Relaxed structures from a DFT study of cyclo[CCHCHCHCHCH] adsorbed on Si-terminated tetragonal MoSi2(112)

They can include metastable forms and reference structures, such as a clean host or a free molecule. Learned potentials proposed many of the starting structures, and made any amorphous part.

A slab (C6H5Mo24Si60), relaxed in rev-vdW-DF2 with the first 48 atoms held:
95
Lattice="12.8556 0 0 -3.222 9.6417 0 0 0 27.5" pbc="T T F"
Si 3.178 3.18 6
Si 9.606 3.18 6
Si -0.039 6.394 6
Si 6.389 6.394 6
Si 3.172 9.608 6
Si 9.6 9.608 6
Si 5.609 2.397 6.673
Si 12.036 2.397 6.673
Si 2.392 5.611 6.673
Si 8.82 5.611 6.673
Si -0.825 8.825 6.673
Si 5.603 8.825 6.673
Mo 1.581 1.583 7.321
Mo 8.009 1.583 7.321
Mo 4.793 4.797 7.321
Mo 11.22 4.797 7.321
Mo 1.576 8.011 7.321
Mo 8.004 8.011 7.321
Si 3.982 0.769 7.968
Si 10.41 0.769 7.968
Si 0.765 3.983 7.968
Si 7.193 3.983 7.968
Si 3.977 7.197 7.968
Si 10.404 7.197 7.968
Si 3.196 3.199 8.641
Si 9.624 3.199 8.641
Si -0.02 6.413 8.641
Si 6.407 6.413 8.641
Si 3.191 9.627 8.641
Si 9.619 9.627 8.641
Mo 5.597 2.385 9.289
Mo 12.024 2.385 9.289
Mo 2.38 5.599 9.289
Mo 8.808 5.599 9.289
Mo -0.836 8.813 9.289
Mo 5.591 8.813 9.289
Si 1.57 1.571 9.937
Si 7.997 1.571 9.937
Si 4.781 4.785 9.937
Si 11.209 4.785 9.937
Si 1.564 7.999 9.937
Si 7.992 7.999 9.937
Si 4 0.787 10.609
Si 10.428 0.787 10.609
Si 0.784 4.001 10.609
Si 7.212 4.001 10.609
Si 3.995 7.215 10.609
Si 10.423 7.215 10.609
Mo 3.189 3.191 11.26
Mo 9.623 3.189 11.258
Mo -0.029 6.403 11.26
Mo 6.396 6.414 11.255
Mo 3.182 9.619 11.262
Mo 9.611 9.62 11.261
Si 12.042 2.395 11.846
Si 2.403 5.609 11.847
Si 8.826 5.616 11.843
Si -0.816 8.822 11.845
Si 5.607 8.825 11.846
Si 5.612 2.404 11.859
Si 1.573 1.59 12.734
Si 11.215 4.803 12.729
Si 1.568 8.013 12.74
Si 7.995 8.015 12.735
Si 7.989 1.595 12.753
Si 4.795 4.789 12.771
Mo 7.227 4.02 13.144
Mo 4.019 0.804 13.163
Mo 10.445 0.808 13.168
Mo 0.809 4.019 13.168
Mo -2.411 7.236 13.174
Mo 4.016 7.235 13.171
Si 3.194 3.189 13.849
Si 6.371 0.014 13.855
Si 12.806 0.001 13.857
Si 9.58 3.209 13.858
Si -0.046 6.428 13.856
Si 6.38 6.422 13.853
Si 11.989 2.553 14.321
Si 2.36 5.742 14.323
Si 8.782 5.721 14.307
Si -0.869 8.993 14.314
Si 5.555 8.971 14.321
Si 5.593 2.529 14.482
C 5.617 2.508 16.37
H 7.097 4.081 16.517
H 4.147 0.929 16.576
C 4.805 1.625 17.105
C 6.454 3.391 17.072
C 4.831 1.628 18.497
C 6.478 3.395 18.466
H 7.133 4.09 18.995
H 4.196 0.935 19.053
C 5.667 2.513 19.181
H 5.687 2.514 20.272

A slab (C6H5Mo24Si60), relaxed in rev-vdW-DF2 with the first 48 atoms held:
95
Lattice="12.8556 0 0 -3.222 9.6417 0 0 0 27.5" pbc="T T F"
Si 3.178 3.18 6
Si 9.606 3.18 6
Si -0.039 6.394 6
Si 6.389 6.394 6
Si 3.172 9.608 6
Si 9.6 9.608 6
Si 5.609 2.397 6.673
Si 12.036 2.397 6.673
Si 2.392 5.611 6.673
Si 8.82 5.611 6.673
Si -0.825 8.825 6.673
Si 5.603 8.825 6.673
Mo 1.581 1.583 7.321
Mo 8.009 1.583 7.321
Mo 4.793 4.797 7.321
Mo 11.22 4.797 7.321
Mo 1.576 8.011 7.321
Mo 8.004 8.011 7.321
Si 3.982 0.769 7.968
Si 10.41 0.769 7.968
Si 0.765 3.983 7.968
Si 7.193 3.983 7.968
Si 3.977 7.197 7.968
Si 10.404 7.197 7.968
Si 3.196 3.199 8.641
Si 9.624 3.199 8.641
Si -0.02 6.413 8.641
Si 6.407 6.413 8.641
Si 3.191 9.627 8.641
Si 9.619 9.627 8.641
Mo 5.597 2.385 9.289
Mo 12.024 2.385 9.289
Mo 2.38 5.599 9.289
Mo 8.808 5.599 9.289
Mo -0.836 8.813 9.289
Mo 5.591 8.813 9.289
Si 1.57 1.571 9.937
Si 7.997 1.571 9.937
Si 4.781 4.785 9.937
Si 11.209 4.785 9.937
Si 1.564 7.999 9.937
Si 7.992 7.999 9.937
Si 4 0.787 10.609
Si 10.428 0.787 10.609
Si 0.784 4.001 10.609
Si 7.212 4.001 10.609
Si 3.995 7.215 10.609
Si 10.423 7.215 10.609
Mo 3.185 3.196 11.259
Mo 9.618 3.19 11.261
Mo -0.027 6.404 11.261
Mo 6.399 6.404 11.262
Mo 3.192 9.615 11.255
Mo 9.612 9.617 11.262
Si 5.614 2.403 11.843
Si 12.037 2.404 11.847
Si 2.389 5.62 11.845
Si 8.817 5.618 11.846
Si 5.599 8.833 11.847
Si -0.819 8.828 11.864
Si 1.6 1.56 12.741
Si 8.018 1.57 12.734
Si 4.798 4.783 12.725
Si 11.233 4.782 12.728
Si 8.013 7.997 12.726
Si 1.573 8.011 12.762
Mo 4.021 0.799 13.143
Mo 10.455 0.806 13.167
Mo 0.807 4.024 13.175
Mo 7.234 4.021 13.172
Mo -2.413 7.232 13.164
Mo 4.014 7.233 13.168
Si -0.018 6.388 13.846
Si 3.216 3.138 13.859
Si 9.648 3.143 13.858
Si 6.426 6.358 13.861
Si 3.206 9.579 13.858
Si 9.657 9.555 13.86
Si -0.58 2.276 14.313
Si 5.766 2.315 14.304
Si 2.586 5.524 14.315
Si 9.052 5.511 14.311
Si 5.823 8.722 14.315
Si -0.608 8.738 14.484
C -0.685 8.787 16.37
H 3.553 1.051 16.513
H -1.724 6.895 16.579
C 3.08 0.236 17.069
C -1.285 7.749 17.104
C 3.021 0.291 18.461
C -1.338 7.801 18.496
H 3.443 1.148 18.989
H -1.804 6.985 19.052
C -0.797 8.894 19.177
H -0.842 8.935 20.266

A slab (C6H5Mo24Si60), relaxed in rev-vdW-DF2 with the first 48 atoms held:
95
Lattice="12.8556 0 0 -3.222 9.6417 0 0 0 27.5" pbc="T T F"
Si 3.178 3.18 6
Si 9.606 3.18 6
Si -0.039 6.394 6
Si 6.389 6.394 6
Si 3.172 9.608 6
Si 9.6 9.608 6
Si 5.609 2.397 6.673
Si 12.036 2.397 6.673
Si 2.392 5.611 6.673
Si 8.82 5.611 6.673
Si -0.825 8.825 6.673
Si 5.603 8.825 6.673
Mo 1.581 1.583 7.321
Mo 8.009 1.583 7.321
Mo 4.793 4.797 7.321
Mo 11.22 4.797 7.321
Mo 1.576 8.011 7.321
Mo 8.004 8.011 7.321
Si 3.982 0.769 7.968
Si 10.41 0.769 7.968
Si 0.765 3.983 7.968
Si 7.193 3.983 7.968
Si 3.977 7.197 7.968
Si 10.404 7.197 7.968
Si 3.196 3.199 8.641
Si 9.624 3.199 8.641
Si -0.02 6.413 8.641
Si 6.407 6.413 8.641
Si 3.191 9.627 8.641
Si 9.619 9.627 8.641
Mo 5.597 2.385 9.289
Mo 12.024 2.385 9.289
Mo 2.38 5.599 9.289
Mo 8.808 5.599 9.289
Mo -0.836 8.813 9.289
Mo 5.591 8.813 9.289
Si 1.57 1.571 9.937
Si 7.997 1.571 9.937
Si 4.781 4.785 9.937
Si 11.209 4.785 9.937
Si 1.564 7.999 9.937
Si 7.992 7.999 9.937
Si 4 0.787 10.609
Si 10.428 0.787 10.609
Si 0.784 4.001 10.609
Si 7.212 4.001 10.609
Si 3.995 7.215 10.609
Si 10.423 7.215 10.609
Mo 3.19 3.189 11.263
Mo 9.626 3.187 11.255
Mo -0.026 6.404 11.261
Mo 6.396 6.41 11.259
Mo 3.184 9.618 11.261
Mo 9.611 9.617 11.262
Si 12.033 2.405 11.847
Si 2.393 5.617 11.847
Si 8.825 5.617 11.843
Si -0.828 8.832 11.845
Si 5.599 8.835 11.845
Si 5.616 2.399 11.863
Si 1.591 1.569 12.727
Si 4.812 4.775 12.741
Si 11.229 4.785 12.733
Si 1.589 7.997 12.727
Si 8.009 7.997 12.726
Si 8.004 1.582 12.766
Mo 7.233 4.013 13.143
Mo 4.02 0.804 13.164
Mo 10.447 0.805 13.168
Mo 0.811 4.02 13.168
Mo -2.41 7.235 13.172
Mo 4.018 7.237 13.174
Si 3.19 9.604 13.849
Si 3.235 3.131 13.859
Si 9.64 3.153 13.857
Si 0.003 6.356 13.858
Si 6.426 6.353 13.86
Si 9.637 9.572 13.861
Si -0.601 2.295 14.316
Si 2.626 5.495 14.314
Si 8.973 5.534 14.304
Si -0.591 8.722 14.309
Si 5.792 8.742 14.315
Si 5.808 2.324 14.485
C 5.757 2.357 16.372
H 7.186 3.975 16.535
H 4.312 0.753 16.562
C 4.941 1.471 17.097
C 6.548 3.275 17.083
C 4.92 1.501 18.49
C 6.529 3.304 18.477
H 4.28 0.806 19.038
H 7.15 4.023 19.014
C 5.714 2.417 19.183
H 5.697 2.441 20.273

A slab (C6H5Mo24Si60), relaxed in rev-vdW-DF2 with the first 48 atoms held:
95
Lattice="12.8556 0 0 -3.222 9.6417 0 0 0 27.5" pbc="T T F"
Si 3.178 3.18 6
Si 9.606 3.18 6
Si -0.039 6.394 6
Si 6.389 6.394 6
Si 3.172 9.608 6
Si 9.6 9.608 6
Si 5.609 2.397 6.673
Si 12.036 2.397 6.673
Si 2.392 5.611 6.673
Si 8.82 5.611 6.673
Si -0.825 8.825 6.673
Si 5.603 8.825 6.673
Mo 1.581 1.583 7.321
Mo 8.009 1.583 7.321
Mo 4.793 4.797 7.321
Mo 11.22 4.797 7.321
Mo 1.576 8.011 7.321
Mo 8.004 8.011 7.321
Si 3.982 0.769 7.968
Si 10.41 0.769 7.968
Si 0.765 3.983 7.968
Si 7.193 3.983 7.968
Si 3.977 7.197 7.968
Si 10.404 7.197 7.968
Si 3.196 3.199 8.641
Si 9.624 3.199 8.641
Si -0.02 6.413 8.641
Si 6.407 6.413 8.641
Si 3.191 9.627 8.641
Si 9.619 9.627 8.641
Mo 5.597 2.385 9.289
Mo 12.024 2.385 9.289
Mo 2.38 5.599 9.289
Mo 8.808 5.599 9.289
Mo -0.836 8.813 9.289
Mo 5.591 8.813 9.289
Si 1.57 1.571 9.937
Si 7.997 1.571 9.937
Si 4.781 4.785 9.937
Si 11.209 4.785 9.937
Si 1.564 7.999 9.937
Si 7.992 7.999 9.937
Si 4 0.787 10.609
Si 10.428 0.787 10.609
Si 0.784 4.001 10.609
Si 7.212 4.001 10.609
Si 3.995 7.215 10.609
Si 10.423 7.215 10.609
Mo 3.185 3.196 11.259
Mo 9.619 3.19 11.261
Mo -0.027 6.404 11.26
Mo 6.399 6.403 11.262
Mo 3.193 9.615 11.255
Mo 9.612 9.617 11.264
Si 5.614 2.403 11.843
Si 12.037 2.404 11.847
Si 2.388 5.622 11.845
Si 8.817 5.619 11.846
Si 5.6 8.833 11.847
Si -0.818 8.827 11.863
Si 1.601 1.56 12.739
Si 8.018 1.57 12.733
Si 4.799 4.782 12.724
Si 11.234 4.782 12.726
Si 8.014 7.997 12.726
Si 1.571 8.009 12.766
Mo 4.022 0.799 13.142
Mo 10.455 0.806 13.168
Mo 0.807 4.024 13.174
Mo 7.234 4.021 13.173
Mo -2.412 7.232 13.165
Mo 4.014 7.233 13.168
Si -0.019 6.385 13.846
Si 3.216 3.136 13.86
Si 9.648 3.14 13.859
Si 6.427 6.357 13.861
Si 3.207 9.578 13.857
Si 9.659 9.555 13.862
Si -0.576 2.274 14.312
Si 5.77 2.313 14.303
Si 2.592 5.519 14.314
Si 9.059 5.505 14.309
Si 5.825 8.721 14.316
Si -0.605 8.737 14.485
C -0.628 8.764 16.373
H 3.857 0.875 16.508
H -1.897 7.021 16.591
C 3.306 0.114 17.068
C -1.33 7.797 17.113
C 3.319 0.138 18.462
C -1.316 7.82 18.506
H 3.878 0.916 18.987
H -1.864 7.061 19.067
C -0.601 8.812 19.183
H -0.591 8.828 20.274

A slab (C6H5Mo24Si60), relaxed in rev-vdW-DF2 with the first 48 atoms held:
95
Lattice="12.8556 0 0 -3.222 9.6417 0 0 0 27.5" pbc="T T F"
Si 3.178 3.18 6
Si 9.606 3.18 6
Si -0.039 6.394 6
Si 6.389 6.394 6
Si 3.172 9.608 6
Si 9.6 9.608 6
Si 5.609 2.397 6.673
Si 12.036 2.397 6.673
Si 2.392 5.611 6.673
Si 8.82 5.611 6.673
Si -0.825 8.825 6.673
Si 5.603 8.825 6.673
Mo 1.581 1.583 7.321
Mo 8.009 1.583 7.321
Mo 4.793 4.797 7.321
Mo 11.22 4.797 7.321
Mo 1.576 8.011 7.321
Mo 8.004 8.011 7.321
Si 3.982 0.769 7.968
Si 10.41 0.769 7.968
Si 0.765 3.983 7.968
Si 7.193 3.983 7.968
Si 3.977 7.197 7.968
Si 10.404 7.197 7.968
Si 3.196 3.199 8.641
Si 9.624 3.199 8.641
Si -0.02 6.413 8.641
Si 6.407 6.413 8.641
Si 3.191 9.627 8.641
Si 9.619 9.627 8.641
Mo 5.597 2.385 9.289
Mo 12.024 2.385 9.289
Mo 2.38 5.599 9.289
Mo 8.808 5.599 9.289
Mo -0.836 8.813 9.289
Mo 5.591 8.813 9.289
Si 1.57 1.571 9.937
Si 7.997 1.571 9.937
Si 4.781 4.785 9.937
Si 11.209 4.785 9.937
Si 1.564 7.999 9.937
Si 7.992 7.999 9.937
Si 4 0.787 10.609
Si 10.428 0.787 10.609
Si 0.784 4.001 10.609
Si 7.212 4.001 10.609
Si 3.995 7.215 10.609
Si 10.423 7.215 10.609
Mo 3.198 3.187 11.255
Mo 9.617 3.189 11.263
Mo -0.032 6.41 11.258
Mo 6.402 6.404 11.261
Mo 3.183 9.617 11.262
Mo 9.612 9.618 11.261
Si 5.605 2.405 11.847
Si 2.397 5.617 11.843
Si 8.82 5.618 11.847
Si -0.828 8.835 11.845
Si 5.6 8.832 11.846
Si 12.043 2.4 11.863
Si 8.019 1.569 12.727
Si 4.801 4.784 12.733
Si 11.24 4.775 12.741
Si 1.581 7.997 12.725
Si 8.017 7.997 12.727
Si 1.577 1.583 12.765
Mo 0.805 4.013 13.141
Mo 4.02 0.805 13.168
Mo 10.448 0.804 13.165
Mo 7.239 4.02 13.168
Mo -2.41 7.238 13.175
Mo 4.018 7.235 13.172
Si 9.619 9.602 13.848
Si 9.663 3.129 13.86
Si 3.212 3.152 13.857
Si -0.001 6.353 13.859
Si 6.432 6.357 13.858
Si 3.21 9.572 13.861
Si 5.829 2.294 14.316
Si 2.549 5.53 14.303
Si 9.057 5.492 14.314
Si -0.633 8.739 14.315
Si 5.837 8.723 14.31
Si -0.608 2.316 14.484
C -0.651 2.365 16.371
H 0.559 4.155 16.498
H 10.98 0.591 16.596
C 11.517 1.391 17.115
C 0.02 3.387 17.061
C 11.506 1.437 18.508
C 0.006 3.436 18.456
H 0.532 4.239 18.976
H 10.968 0.672 19.072
C -0.677 2.46 19.18
H -0.688 2.496 20.271
